Relaxed structures from a DFT study of gaseous Pb(OH)2; name: dihydroxolead

They can include metastable forms and fragments. An ion may have rearranged or come apart. Learned potentials proposed many of the starting structures.

The neutral form of Pb(OH)2 (2 H, 2 O and 1 Pb atoms, singlet), relaxed in ωB97X-D3(BJ):
5
pbc="F F F"
Pb -0.975 0.815 -0.326
O -0.214 -1.126 -0.439
H -0.746 -1.767 -0.919
O 0.667 1.41 0.775
H 1.269 0.668 0.908

The cation of Pb(OH)2 (2 H, 2 O and 1 Pb atoms, charge +1, doublet), relaxed in ωB97X-D3(BJ):
5
pbc="F F F"
Pb -1.195 1.139 -0.54
O -0.2 -0.766 -0.776
H -0.277 -1.491 -0.136
O 0.37 0.602 0.853
H 1.302 0.515 0.599

The anion of Pb(OH)2 (2 H, 2 O and 1 Pb atoms, charge -1, doublet), relaxed in ωB97X-D3(BJ):
5
pbc="F F F"
Pb -0.929 0.991 -0.594
O -0.429 -1.093 -1.054
H -0.4 -1.553 -0.21
O 0.477 1.04 1.087
H 1.28 0.615 0.771
